Relaxed structures from a DFT study of interstitial H in amorphous In-Ga oxide (In:Ga = 1:1)

They can include metastable forms and reference structures, such as a clean host or a free molecule. Learned potentials proposed many of the starting structures, and made any amorphous part.

A periodic cell (Ga36HIn36O108, charge -1), relaxed in r2SCAN:
181
Lattice="13.1634 0 0 0 13.1634 0 0 0 13.1634" pbc="T T T"
In 8.667 6.783 0.111
O 11.758 3.17 0.423
O 11.806 10.722 0.405
In 0.721 10.129 0.482
Ga 2.091 0.471 0.606
O 7.487 5.135 0.616
Ga 8.513 12.211 0.583
O 2.633 9.205 0.651
O 6.674 12.637 0.809
O 10.292 5.542 0.88
O 10.348 8.154 0.889
O 10.172 0.091 1.082
O 1.486 12.033 1.103
O 3.848 0.78 1.179
O 6.104 2.705 1.199
O 1.127 1.908 1.261
O 9.302 2.825 1.399
Ga 5.514 5.432 1.454
Ga 5.942 8.594 1.577
In 2.762 7.341 1.67
In 4.813 12.023 1.663
Ga 4.38 2.458 1.76
O 3.94 4.284 1.769
O 4.833 7.153 1.847
O 7.61 7.746 1.833
Ga 10.783 3.838 1.974
O 9.052 11.146 1.991
Ga 11.113 6.776 2.136
In 11.218 11.585 2.285
In 9.064 9.212 2.486
O 5.63 10.194 2.455
Ga 9.739 1.109 2.563
O 1.76 5.73 2.565
In 7.596 3.339 2.684
O 0.35 10.177 2.651
O 7.963 1.23 2.868
O 11.82 5.131 2.852
O 12.781 12.775 2.907
O 6.55 5.202 3.016
Ga 1.251 11.846 3
In 0.113 1.622 3.089
O 11.163 2.272 3.132
O 3.172 11.478 3.099
Ga 2.667 4.169 3.183
O 12.616 7.489 3.266
Ga 8.019 6.298 3.436
O 9.739 7.341 3.371
O 3.811 2.345 3.51
Ga 0.244 5.701 3.576
O 2.458 8.345 3.559
O 0.966 3.497 3.735
O 9.141 4.722 3.693
O 10.691 10.074 3.823
O 5.462 12.665 3.79
Ga 0.668 8.899 3.947
O 10.232 12.957 3.942
O 7.64 9.46 4.087
Ga 3.24 9.957 4.127
Ga 6.297 10.809 4.144
O 1.714 0.235 4.255
In 3.734 0.372 4.561
O 6.545 2.781 4.555
In 7.137 0.684 4.659
O 3.552 4.644 4.727
Ga 4.827 3.324 5.041
In 10.98 8.248 4.957
O 1.632 10.333 5.03
O 7.552 6.983 5.134
O 4.804 9.93 5.119
O 7.573 11.846 5.052
In 10.816 1.409 5.224
O 12.824 1.516 5.24
In 9.577 11.365 5.223
Ga 9.92 4.91 5.424
O 0.771 5.597 5.389
O 8.881 1.765 5.688
O 12.942 8.557 5.701
Ga 7.99 8.7 5.703
In 0.323 3.473 5.819
O 11.159 3.566 5.938
O 11.014 6.368 5.891
O 4.413 1.774 5.984
Ga 1.056 0.394 6.054
O 4.782 6.903 6.168
O 9.629 9.363 6.219
In 2.948 5.84 6.284
Ga 6.698 5.962 6.436
O 5.666 4.373 6.5
O 8.399 4.881 6.488
Ga 4.974 8.665 6.498
O 13.04 12.28 6.604
In 7.399 3.078 6.733
O 6.951 0.895 6.82
In 0.432 10.285 6.754
O 2.85 12.788 6.817
O 1.484 2.053 6.9
O 10.175 12.825 6.85
In 12.874 6.579 7
O 6.743 8.946 7.005
H 8.025 11.179 7.414
Ga 8.839 0.818 7.483
O 1.74 6.959 7.613
In 3.358 1.578 7.729
O 3.107 4.349 7.814
O 13.066 4.396 7.783
O 3.992 9.194 7.941
In 11.157 3.426 8.087
O 5.525 11.493 8.148
O 9.217 2.549 8.2
In 3.377 11.213 8.184
Ga 6.257 13.149 8.25
O 6.561 6.289 8.266
Ga 7.007 10.303 8.32
O 11.959 10.314 8.264
In 11.8 12.549 8.278
O 1.499 10.308 8.516
In 5.006 4.918 8.628
O 11.772 1.532 8.694
O 6.739 3.404 8.836
O 12.269 7.475 8.783
O 5.05 1.152 8.945
O 9.437 7.803 8.994
O 7.912 0.279 9.058
In 1.377 3.678 9.11
In 10.161 9.777 9.155
O 10.383 4.956 9.269
Ga 2.148 6.752 9.382
O 2.447 1.967 9.559
Ga 10.805 6.717 9.573
Ga 4.487 8.516 9.623
O 4.008 6.727 9.663
O 6.277 8.89 9.739
O 8.277 10.358 9.731
O 0.225 12.931 9.735
In 7.618 7.218 9.82
In 0.128 9.37 9.825
In 8.614 3.722 9.882
O 10.524 11.953 9.936
O 3.276 12.232 10.043
Ga 5.743 2.419 10.115
Ga 12.569 1.328 10.364
O 4.525 3.799 10.371
O 1.829 5.24 10.38
O 1.229 7.806 10.59
In 8.524 12.346 10.661
O 0.071 2.958 10.793
O 3.651 9.556 10.815
Ga 1.581 12.263 10.759
O 7.791 5.398 10.874
O 11.395 9.491 10.969
O 6.359 11.78 10.975
Ga 3.112 1.858 11.248
Ga 4.675 12.342 11.283
O 9.973 3.294 11.418
O 6.977 2.834 11.504
O 10.857 6.798 11.473
O 0.611 10.86 11.492
O 4.849 1.103 11.564
In 7.125 9.855 11.62
In 11.631 11.634 11.729
O 11.711 0.59 11.828
In 3.447 5.038 11.769
O 8.096 8.014 11.764
O 1.949 0.534 11.932
Ga 6.784 4.568 12.183
In 11.167 4.808 12.164
Ga 0.881 6.834 12.16
O 8.495 0.588 12.291
O 8.805 11.039 12.334
O 2.689 3.181 12.445
Ga 11.334 8.402 12.479
O 13.148 5.279 12.566
Ga 3.891 9.703 12.584
O 5.225 5.351 12.722
In 10.238 1.749 12.807
In 0.615 3.27 12.865
O 2.517 6.517 12.91
O 4.057 11.559 12.851
In 6.606 1.276 12.951
O 5.644 9.156 13.001
O 13.078 8.163 13.064

A periodic cell (Ga36HIn36O108, charge -1), relaxed in HSE06:
181
Lattice="13.1634 0 0 0 13.1634 0 0 0 13.1634" pbc="T T T"
In 8.649 6.823 0.131
O 11.736 3.18 0.413
O 11.837 10.78 0.413
In 0.719 10.126 0.491
Ga 2.082 0.481 0.607
O 7.457 5.188 0.569
O 2.62 9.187 0.622
Ga 8.495 12.219 0.582
O 6.67 12.68 0.825
O 10.267 5.56 0.883
O 10.359 8.158 0.879
O 10.144 0.113 1.08
O 1.502 12.03 1.095
O 3.831 0.792 1.203
O 1.085 1.9 1.238
O 6.119 2.693 1.227
O 9.294 2.839 1.42
Ga 5.53 5.435 1.44
Ga 5.942 8.609 1.569
In 2.773 7.338 1.664
In 4.813 12.04 1.663
Ga 4.399 2.456 1.79
O 3.958 4.277 1.801
O 4.842 7.157 1.829
O 7.616 7.787 1.82
Ga 10.782 3.842 1.974
O 9.074 11.147 1.966
Ga 11.106 6.787 2.132
In 11.215 11.608 2.279
O 5.631 10.215 2.439
In 9.059 9.231 2.498
Ga 9.742 1.12 2.565
O 1.774 5.743 2.594
In 7.597 3.331 2.72
O 0.367 10.185 2.657
O 11.838 5.143 2.814
O 7.981 1.251 2.919
O 12.791 12.785 2.886
O 6.592 5.205 2.989
Ga 1.258 11.852 2.981
In 0.111 1.624 3.087
O 11.17 2.277 3.128
O 3.173 11.478 3.097
Ga 2.675 4.183 3.203
O 12.611 7.498 3.268
O 9.735 7.353 3.362
O 3.832 2.337 3.534
Ga 8.043 6.29 3.459
O 2.456 8.359 3.532
Ga 0.24 5.724 3.575
O 0.989 3.47 3.738
O 9.157 4.725 3.718
O 10.686 10.087 3.811
O 5.454 12.671 3.808
O 10.249 12.967 3.943
Ga 0.673 8.908 3.952
O 7.614 9.452 4.073
Ga 3.234 9.96 4.125
Ga 6.287 10.813 4.136
O 1.718 0.211 4.271
In 3.731 0.386 4.551
O 6.541 2.776 4.585
In 7.134 0.68 4.68
O 3.544 4.624 4.76
In 10.979 8.258 4.95
O 7.59 11.844 5.012
Ga 4.819 3.306 5.079
O 7.559 6.978 5.144
O 4.804 9.92 5.102
O 1.643 10.299 5.055
In 10.816 1.424 5.214
O 12.82 1.512 5.24
In 9.585 11.377 5.219
Ga 9.927 4.91 5.447
O 0.752 5.578 5.383
O 8.895 1.755 5.71
O 12.926 8.571 5.695
Ga 7.978 8.708 5.689
In 0.345 3.455 5.817
O 11.016 6.377 5.881
O 4.397 1.75 6.004
O 11.162 3.565 5.95
Ga 1.05 0.378 6.057
O 4.776 6.909 6.162
O 9.619 9.365 6.172
In 2.957 5.846 6.295
Ga 6.702 5.954 6.441
O 5.672 4.369 6.514
O 8.395 4.87 6.488
Ga 4.975 8.668 6.491
O 13.045 12.266 6.629
In 7.405 3.072 6.746
O 6.962 0.894 6.829
In 0.431 10.275 6.763
O 1.503 2.031 6.883
O 2.837 12.759 6.851
O 10.177 12.807 6.857
In 12.872 6.564 6.988
O 6.739 8.953 6.994
H 8.023 11.178 7.389
Ga 8.853 0.812 7.489
O 1.728 6.95 7.6
In 3.352 1.508 7.742
O 3.11 4.395 7.828
O 13.08 4.358 7.777
O 4.005 9.203 7.936
In 11.169 3.403 8.086
O 9.226 2.54 8.213
In 3.378 11.198 8.2
O 5.527 11.498 8.152
O 6.558 6.296 8.261
Ga 7.009 10.31 8.309
O 11.954 10.303 8.29
In 11.79 12.529 8.288
Ga 6.269 13.147 8.26
O 1.498 10.283 8.514
In 5.008 4.932 8.63
O 11.761 1.509 8.696
O 6.752 3.4 8.835
O 12.271 7.445 8.764
O 5.063 1.151 8.953
O 9.449 7.81 9.013
O 7.93 0.25 9.052
In 1.399 3.683 9.106
O 10.381 4.942 9.235
In 10.17 9.776 9.213
Ga 2.146 6.747 9.369
O 2.473 1.984 9.554
O 4 6.744 9.639
Ga 10.81 6.697 9.553
Ga 4.494 8.519 9.617
O 6.284 8.883 9.733
O 8.279 10.362 9.72
In 7.625 7.225 9.806
In 0.136 9.366 9.83
O 0.208 12.916 9.757
In 8.623 3.732 9.87
O 10.53 11.941 9.969
O 3.274 12.222 10.049
Ga 5.739 2.437 10.107
Ga 12.557 1.321 10.362
O 4.54 3.826 10.365
O 1.838 5.239 10.372
O 1.211 7.787 10.579
In 8.52 12.338 10.669
O 0.091 2.934 10.778
O 7.761 5.397 10.823
O 3.663 9.55 10.816
Ga 1.583 12.259 10.763
O 11.413 9.487 10.987
O 6.351 11.773 10.971
Ga 3.107 1.848 11.251
Ga 4.676 12.347 11.287
O 9.955 3.319 11.428
O 6.954 2.848 11.508
O 10.865 6.783 11.452
O 0.618 10.855 11.491
O 4.842 1.103 11.57
In 7.112 9.849 11.606
In 11.672 11.652 11.73
O 11.69 0.604 11.825
In 3.425 5.022 11.774
O 8.086 8.01 11.754
O 1.957 0.523 11.933
Ga 6.764 4.597 12.146
In 11.142 4.82 12.192
Ga 0.875 6.826 12.157
O 8.484 0.598 12.281
O 8.75 11.042 12.338
O 2.663 3.176 12.43
O 13.133 5.266 12.536
Ga 11.339 8.364 12.462
Ga 3.892 9.71 12.582
O 5.193 5.321 12.721
In 10.218 1.761 12.801
In 0.59 3.263 12.843
In 6.606 1.299 12.945
O 2.494 6.489 12.924
O 4.074 11.56 12.857
O 5.642 9.162 12.995
O 13.076 8.159 13.057

A periodic cell (Ga36HIn36O108, charge -1), relaxed in r2SCAN:
181
Lattice="13.1634 0 0 0 13.1634 0 0 0 13.1634" pbc="T T T"
In 8.695 6.741 0.07
O 11.801 10.678 0.311
O 11.782 3.159 0.403
In 0.743 10.138 0.448
Ga 8.55 12.191 0.461
Ga 2.159 0.48 0.552
O 7.507 5.145 0.702
O 2.628 9.193 0.708
O 6.681 12.544 0.683
O 10.323 5.514 0.85
O 10.352 8.125 0.859
O 10.187 0.073 1.019
O 1.496 12.054 1.058
O 3.909 0.764 1.165
O 1.161 1.881 1.249
O 6.107 2.728 1.175
O 9.299 2.806 1.365
Ga 5.498 5.42 1.516
In 2.751 7.314 1.692
Ga 5.928 8.559 1.688
In 4.862 12.013 1.677
Ga 4.395 2.446 1.765
O 3.931 4.269 1.77
O 9.072 11.082 1.842
Ga 10.804 3.798 1.946
O 4.813 7.129 1.941
O 7.599 7.715 1.873
Ga 11.115 6.737 2.121
In 11.232 11.581 2.181
In 9.094 9.161 2.404
Ga 9.697 1.095 2.501
O 5.669 10.184 2.523
O 1.77 5.694 2.567
O 0.375 10.171 2.596
In 7.614 3.317 2.69
O 7.896 1.157 2.763
O 11.811 5.101 2.862
O 12.775 12.737 2.888
Ga 1.271 11.849 2.96
In 0.092 1.594 3.052
O 11.156 2.231 3.079
O 6.524 5.174 3.07
O 3.198 11.47 3.065
Ga 2.666 4.12 3.202
O 12.627 7.466 3.233
Ga 7.998 6.286 3.432
O 9.741 7.31 3.355
O 3.803 2.339 3.508
Ga 0.249 5.677 3.566
O 2.457 8.332 3.575
O 0.941 3.479 3.713
O 9.13 4.729 3.67
O 10.734 9.995 3.679
O 5.506 12.661 3.805
O 10.159 12.912 3.816
Ga 0.665 8.902 3.906
O 7.79 9.61 4.116
Ga 3.232 9.957 4.104
O 1.731 0.251 4.183
Ga 6.292 10.859 4.219
O 6.557 2.762 4.512
In 3.76 0.36 4.592
In 7.254 0.708 4.693
O 3.578 4.622 4.734
In 11.002 8.212 4.912
In 9.497 11.215 4.932
Ga 4.881 3.322 5.027
O 1.614 10.371 4.975
O 7.468 7.044 5.11
O 4.785 9.925 5.127
In 10.757 1.302 5.21
O 12.763 1.466 5.198
O 7.535 11.866 5.253
O 8.895 1.98 5.377
Ga 9.952 4.894 5.375
O 0.785 5.579 5.38
O 12.957 8.559 5.664
Ga 8.018 8.703 5.71
In 0.225 3.468 5.77
O 11.055 6.347 5.857
Ga 1.077 0.415 5.978
O 4.518 1.764 5.976
O 11.168 3.567 5.961
O 4.79 6.9 6.227
O 9.669 9.323 6.186
In 2.979 5.774 6.309
O 5.731 4.358 6.509
O 8.437 4.965 6.46
Ga 6.714 5.967 6.457
Ga 4.99 8.663 6.491
O 10.426 12.416 6.509
In 7.539 3.104 6.677
In 0.416 10.303 6.71
O 13.159 12.321 6.691
O 2.89 12.857 6.709
O 1.467 2.098 6.756
O 7.191 0.987 6.954
In 12.906 6.587 6.979
O 6.755 9.107 6.969
H 9.626 12.619 7.058
In 3.302 1.848 7.646
O 1.793 6.903 7.624
O 3.172 4.247 7.834
O 13.077 4.428 7.791
O 4.205 9.306 8.022
O 5.538 11.639 7.973
In 11.167 3.498 8.108
In 3.354 11.296 8.079
Ga 6.108 0.182 8.171
Ga 8.805 0.908 8.225
O 9.193 2.736 8.244
O 6.587 6.317 8.302
O 12.015 10.355 8.262
In 11.813 12.59 8.267
O 1.577 10.214 8.418
Ga 6.657 10.247 8.468
O 11.812 1.583 8.675
In 5.066 4.828 8.69
O 12.293 7.522 8.735
O 4.878 1.304 8.849
O 6.765 3.493 8.895
O 8.302 10.808 8.963
O 9.444 7.899 9.051
In 10.154 9.864 9.051
In 1.309 3.704 9.172
O 10.402 5.053 9.29
Ga 2.19 6.741 9.399
O 2.314 1.949 9.528
O 7.312 0.76 9.579
O 4.062 6.695 9.649
Ga 10.847 6.812 9.593
Ga 4.507 8.482 9.678
O 6.334 8.916 9.816
In 0.166 9.379 9.782
O 0.203 12.915 9.777
In 8.624 3.866 9.946
In 7.662 7.214 9.857
O 10.507 11.949 9.931
O 3.313 12.155 10.008
Ga 5.939 2.272 10.104
Ga 12.594 1.358 10.358
O 4.525 3.606 10.448
O 1.9 5.232 10.401
In 8.421 12.359 10.522
O 1.235 7.79 10.57
O 0.004 3.019 10.822
O 6.3 11.546 10.812
Ga 1.633 12.303 10.751
O 3.66 9.462 10.886
O 11.418 9.497 10.908
O 7.83 5.476 11.034
Ga 3.249 1.949 11.12
Ga 4.696 12.292 11.271
O 10.02 3.311 11.392
O 4.946 1.024 11.507
O 10.892 6.827 11.484
O 0.678 10.861 11.459
O 7.047 2.866 11.574
In 11.706 11.65 11.644
O 11.743 0.604 11.811
In 3.484 4.993 11.822
O 8.111 8.065 11.786
In 7.039 9.832 11.799
O 2.09 0.558 11.878
In 11.237 4.812 12.134
Ga 0.915 6.848 12.168
O 8.747 11.012 12.156
O 8.512 0.54 12.254
Ga 6.795 4.536 12.292
O 2.707 3.146 12.438
Ga 11.361 8.468 12.468
O 0.039 5.284 12.585
Ga 3.875 9.668 12.643
In 10.248 1.745 12.763
O 5.25 5.38 12.765
In 0.648 3.257 12.881
O 2.56 6.533 12.904
O 4.105 11.518 12.853
In 6.641 1.269 12.97
O 13.103 8.178 13.046
O 5.605 9.083 13.104

A periodic cell (Ga36HIn36O108, charge -1), relaxed in HSE06:
181
Lattice="13.1634 0 0 0 13.1634 0 0 0 13.1634" pbc="T T T"
In 8.666 6.785 0.101
O 11.841 10.749 0.33
O 11.757 3.174 0.397
Ga 2.151 0.495 0.546
In 0.74 10.137 0.463
Ga 8.527 12.205 0.467
O 7.47 5.193 0.648
O 2.613 9.171 0.676
O 6.673 12.594 0.714
O 10.358 8.137 0.844
O 10.293 5.541 0.851
O 10.161 0.1 1.019
O 1.52 12.053 1.043
O 3.891 0.776 1.184
O 1.119 1.876 1.223
O 6.122 2.711 1.209
O 9.291 2.824 1.389
Ga 5.517 5.419 1.496
In 2.767 7.31 1.689
Ga 5.929 8.575 1.677
In 4.852 12.03 1.679
Ga 4.415 2.441 1.799
O 3.951 4.26 1.798
O 9.086 11.091 1.826
O 4.828 7.13 1.917
O 7.607 7.75 1.857
Ga 10.801 3.803 1.954
Ga 11.111 6.749 2.114
In 11.227 11.617 2.173
In 9.098 9.18 2.401
Ga 9.703 1.109 2.507
O 5.664 10.203 2.5
O 1.785 5.706 2.594
O 0.405 10.182 2.614
In 7.615 3.304 2.724
O 7.918 1.175 2.817
O 11.834 5.116 2.817
Ga 1.284 11.863 2.933
O 12.792 12.754 2.857
O 6.567 5.175 3.039
In 0.095 1.599 3.051
O 11.165 2.239 3.078
O 3.195 11.463 3.064
Ga 2.676 4.132 3.22
O 12.624 7.478 3.237
O 9.739 7.32 3.34
Ga 8.024 6.278 3.45
O 3.82 2.336 3.533
Ga 0.248 5.699 3.564
O 2.46 8.343 3.551
O 0.962 3.458 3.716
O 9.151 4.729 3.691
O 10.732 10.004 3.655
O 5.492 12.666 3.826
O 10.184 12.916 3.807
Ga 0.678 8.912 3.922
O 7.762 9.599 4.087
Ga 3.231 9.958 4.105
O 1.739 0.228 4.2
Ga 6.287 10.865 4.198
O 6.564 2.762 4.544
In 3.758 0.368 4.608
In 7.26 0.708 4.722
O 3.579 4.613 4.759
In 11.004 8.216 4.898
In 9.513 11.216 4.913
O 1.64 10.322 5.027
Ga 4.882 3.312 5.053
O 7.481 7.032 5.117
O 4.795 9.913 5.105
In 10.765 1.295 5.202
O 12.762 1.458 5.195
O 7.557 11.86 5.207
O 8.911 1.95 5.426
Ga 9.961 4.893 5.397
O 0.762 5.559 5.374
O 12.939 8.575 5.662
Ga 8.004 8.71 5.68
In 0.237 3.455 5.766
O 11.058 6.356 5.846
Ga 1.074 0.401 5.985
O 4.502 1.76 5.992
O 11.182 3.57 5.967
O 9.659 9.32 6.124
O 4.793 6.911 6.224
In 3.007 5.767 6.332
O 5.738 4.359 6.518
O 8.437 4.949 6.462
Ga 6.722 5.96 6.464
Ga 4.995 8.672 6.483
O 10.445 12.392 6.489
O 1.476 2.085 6.742
In 7.543 3.095 6.696
In 0.41 10.296 6.729
O 0.005 12.313 6.726
O 2.892 12.847 6.73
O 7.174 0.985 6.958
In 12.905 6.569 6.967
O 6.76 9.117 6.957
H 9.649 12.581 7.032
O 1.785 6.873 7.613
In 3.296 1.833 7.655
O 3.189 4.248 7.841
O 13.084 4.398 7.792
O 4.201 9.316 8.006
O 5.55 11.637 7.985
In 11.171 3.478 8.1
In 3.354 11.292 8.085
Ga 6.113 0.18 8.188
Ga 8.824 0.892 8.218
O 9.196 2.728 8.255
O 6.588 6.314 8.299
O 12.008 10.349 8.293
In 11.795 12.578 8.28
O 1.573 10.207 8.424
Ga 6.674 10.249 8.461
O 11.806 1.569 8.676
In 5.075 4.824 8.697
O 12.298 7.496 8.716
O 4.875 1.298 8.856
O 6.764 3.485 8.893
O 8.311 10.787 9
O 9.459 7.91 9.07
In 10.166 9.87 9.133
In 1.311 3.705 9.177
O 10.395 5.042 9.252
Ga 2.188 6.739 9.39
O 2.317 1.959 9.523
O 7.315 0.754 9.584
O 4.054 6.711 9.608
Ga 10.852 6.79 9.563
Ga 4.507 8.489 9.659
In 7.668 7.222 9.838
O 6.334 8.912 9.796
In 0.175 9.383 9.794
O 0.18 12.905 9.805
In 8.629 3.868 9.931
O 10.509 11.939 9.974
O 3.308 12.139 10.011
Ga 5.936 2.273 10.101
Ga 12.575 1.355 10.358
O 4.525 3.61 10.447
O 1.912 5.23 10.389
In 8.412 12.361 10.534
O 1.218 7.775 10.561
O 0.012 3.002 10.812
O 6.289 11.543 10.818
Ga 1.632 12.301 10.751
O 3.67 9.443 10.887
O 11.434 9.496 10.932
O 7.79 5.47 10.965
Ga 3.247 1.947 11.115
Ga 4.692 12.294 11.273
O 9.996 3.339 11.408
O 4.939 1.024 11.512
O 10.901 6.81 11.455
O 0.682 10.859 11.46
O 7.024 2.876 11.577
In 11.74 11.673 11.658
O 11.717 0.623 11.813
In 3.457 4.974 11.829
O 8.096 8.056 11.774
In 7.025 9.823 11.78
O 2.104 0.549 11.873
Ga 6.776 4.566 12.243
In 11.206 4.826 12.166
Ga 0.907 6.843 12.168
O 8.695 11.021 12.167
O 8.499 0.552 12.257
O 2.674 3.14 12.42
Ga 11.363 8.416 12.443
O 0.021 5.275 12.553
Ga 3.875 9.672 12.639
In 10.225 1.76 12.763
O 5.216 5.352 12.753
In 0.619 3.253 12.863
O 2.534 6.503 12.92
O 4.121 11.516 12.858
In 6.634 1.291 12.964
O 13.096 8.177 13.04
O 5.605 9.089 13.095

A periodic cell (Ga36HIn36O108, charge -1), relaxed in r2SCAN:
181
Lattice="13.1634 0 0 0 13.1634 0 0 0 13.1634" pbc="T T T"
In 8.934 6.791 0.02
O 0.004 8.212 0.042
O 11.738 10.619 0.322
O 11.931 3.185 0.539
O 7.798 5.127 0.474
In 0.767 10.167 0.506
Ga 8.49 12.206 0.541
Ga 2.129 0.466 0.608
O 6.637 12.59 0.739
O 2.633 9.18 0.777
O 10.517 5.523 0.962
O 10.135 0.038 1.079
O 10.354 8.202 1.064
O 1.401 12.087 1.116
O 3.874 0.757 1.179
O 6.091 2.668 1.152
O 1.328 1.966 1.361
O 9.391 2.793 1.429
Ga 5.384 5.4 1.38
Ga 5.92 8.513 1.61
Ga 4.367 2.447 1.722
O 3.863 4.26 1.68
In 2.695 7.283 1.681
In 4.8 12.005 1.7
O 4.764 7.112 1.879
O 7.575 7.674 1.884
Ga 10.888 3.804 1.972
O 9.023 11.09 1.956
Ga 11.095 6.748 2.241
In 11.221 11.521 2.242
In 7.624 3.318 2.526
O 1.667 5.646 2.466
In 9.017 9.142 2.478
O 5.678 10.148 2.465
Ga 9.761 1.055 2.582
O 0.261 10.17 2.63
O 7.96 1.179 2.764
O 6.515 5.143 2.837
O 12.743 12.738 2.93
O 3.121 11.297 2.966
Ga 1.242 11.824 3.036
In 0.148 1.587 3.081
O 11.187 2.183 3.153
Ga 2.667 4.134 3.164
O 11.648 5.036 3.203
O 12.586 7.411 3.258
Ga 7.947 6.259 3.37
O 9.676 7.262 3.447
O 3.819 2.427 3.503
Ga 0.203 5.593 3.571
O 2.344 8.241 3.628
O 0.957 3.527 3.747
O 9.001 4.675 3.705
O 10.644 9.957 3.797
O 5.31 12.668 3.772
Ga 0.562 8.882 3.93
O 10.206 12.875 3.961
Ga 3.138 9.885 4.099
O 1.764 0.233 4.159
O 7.686 9.429 4.182
Ga 6.202 10.684 4.176
O 6.551 2.769 4.435
In 7.04 0.595 4.47
O 3.635 4.814 4.601
In 3.735 0.502 4.703
Ga 4.882 3.473 4.954
In 10.944 8.15 4.972
O 1.544 10.385 4.966
In 9.384 11.18 4.961
O 7.407 11.789 5.018
O 4.712 9.799 5.088
In 10.891 1.325 5.233
O 12.907 1.482 5.196
Ga 10.105 4.81 5.226
O 7.472 6.873 5.163
O 0.682 5.616 5.386
O 8.849 1.492 5.608
O 12.864 8.609 5.662
In 0.292 3.456 5.841
Ga 7.885 8.572 5.778
O 11.205 3.444 5.853
O 10.982 6.3 5.934
Ga 1.143 0.419 6.03
O 4.464 1.993 6.002
In 2.679 5.932 6.094
O 9.557 9.09 6.303
In 7.43 2.862 6.445
O 5.886 4.389 6.503
O 8.688 4.578 6.502
O 4.449 6.947 6.535
Ga 7.235 5.705 6.553
Ga 4.878 8.681 6.573
O 2.896 12.815 6.606
O 6.852 0.766 6.659
In 0.343 10.338 6.717
O 13.089 12.382 6.68
O 1.584 2.099 6.784
O 6.649 9.156 6.998
O 9.56 11.749 6.957
In 12.721 6.491 7.149
Ga 8.827 0.262 7.186
O 10.585 0.986 7.412
O 3.143 4.464 7.566
O 1.58 6.985 7.603
In 3.41 2.334 7.731
O 12.947 4.399 7.749
In 11.039 3.098 8.022
O 4.117 9.439 8.061
In 3.277 11.4 8.08
O 5.474 11.695 8.106
Ga 6.139 0.208 8.229
In 4.837 5.508 8.243
O 6.763 6.406 8.169
O 11.93 10.447 8.216
In 9.929 9.932 8.338
In 11.83 12.695 8.327
O 1.487 10.333 8.458
Ga 6.537 10.252 8.562
O 7.478 2.943 8.725
O 12.231 7.705 8.781
O 7.917 0.385 8.909
O 5.091 1.541 8.89
O 12.524 1.907 8.937
H 7.825 2.017 8.898
O 9.473 7.939 9.088
In 0.868 3.539 9.343
Ga 1.978 6.703 9.348
O 8.181 10.561 9.264
O 2.457 2.17 9.574
O 3.855 6.872 9.647
Ga 4.302 8.635 9.738
In 9.312 4.057 9.807
O 6.164 8.878 9.85
In 0.074 9.411 9.775
Ga 5.946 2.827 9.902
In 7.672 7.276 9.854
O 10.469 12.116 9.886
O 4.891 4.292 9.968
O 11.087 5.312 10.014
Ga 10.912 7.152 9.956
O 3.254 12.279 10.008
O 0.096 12.781 9.969
O 1.861 5.131 10.258
In 8.487 12.343 10.549
O 1.161 7.793 10.585
Ga 12.709 1.287 10.682
O 7.907 5.354 10.662
Ga 1.615 12.176 10.823
O 3.557 9.683 10.942
O 6.296 11.642 10.855
O 11.475 9.518 10.991
Ga 3.132 1.788 11.22
O 0.096 2.933 11.237
Ga 4.636 12.254 11.293
O 6.834 2.865 11.496
O 4.787 0.954 11.558
In 3.586 5.08 11.569
O 0.713 10.775 11.563
In 11.64 11.598 11.576
O 9.94 3.415 11.672
In 7.067 9.845 11.737
O 7.933 7.979 11.819
O 1.9 0.539 11.929
O 10.749 7.104 11.854
O 11.674 0.526 11.969
Ga 6.991 4.609 12.111
In 11.384 4.868 12.142
O 8.456 0.57 12.235
Ga 0.976 6.956 12.235
O 8.737 11.027 12.247
O 2.894 3.222 12.357
O 5.356 5.319 12.669
O 0.145 5.384 12.683
Ga 11.422 8.718 12.715
Ga 3.851 9.69 12.707
In 6.519 1.245 12.843
In 10.228 1.757 12.847
O 2.677 6.562 12.816
O 4.015 11.545 12.897
In 0.847 3.445 13.111
O 5.593 9.129 13.063
